Relaxed point defects in Ni3Rh (Pm-3m)

Each is one defect in a periodic cell, named by the atoms that it adds and removes. Nearby atoms may have rearranged, and its site needn't be the most stable one. Unless it was free, the lattice is the bulk crystal's, which may come from another functional.

One interstitial H atom (HNi27Rh9, net moment 31.8 μB), relaxed in r2SCAN with the lattice free:
37
Lattice="10.7749 -3.5871 7.2002 3.5873 -7.1813 10.8032 10.7714 -10.7713 10.8005" pbc="T T T"
Rh 3.594 -3.577 3.612
Ni 5.381 -3.579 5.413
Rh 7.182 -7.167 7.215
Ni 5.389 -5.371 7.211
Ni 8.975 -5.377 7.201
Ni 5.397 -7.162 9.009
Ni 8.98 -7.164 9.009
Ni 10.777 -5.409 9.008
Ni 8.973 -8.953 10.801
Ni 12.578 -8.952 10.8
Rh 7.183 -7.165 10.81
Rh 10.776 -7.164 10.811
H 10.774 -10.756 12.612
Ni 12.615 -10.756 12.613
Ni 7.182 -8.961 12.613
Ni 14.37 -8.96 12.612
Ni 10.775 -8.92 12.615
Ni 12.576 -12.559 14.422
Ni 16.156 -12.543 14.421
Rh 10.772 -10.758 14.444
Rh 14.366 -10.754 14.419
Ni 12.577 -8.951 14.422
Ni 12.569 -14.348 16.214
Ni 10.771 -12.559 16.218
Ni 14.365 -12.557 16.208
Ni 17.959 -12.543 16.215
Ni 12.57 -10.755 16.213
Rh 14.366 -14.346 18.008
Rh 17.957 -14.346 18.004
Ni 16.168 -12.556 18.002
Ni 14.365 -16.135 19.808
Ni 17.953 -16.139 19.811
Ni 16.164 -14.346 19.811
Ni 19.708 -14.343 19.81
Rh 14.364 -17.936 21.583
Ni 19.745 -16.148 21.623
Ni 19.747 -17.934 23.416
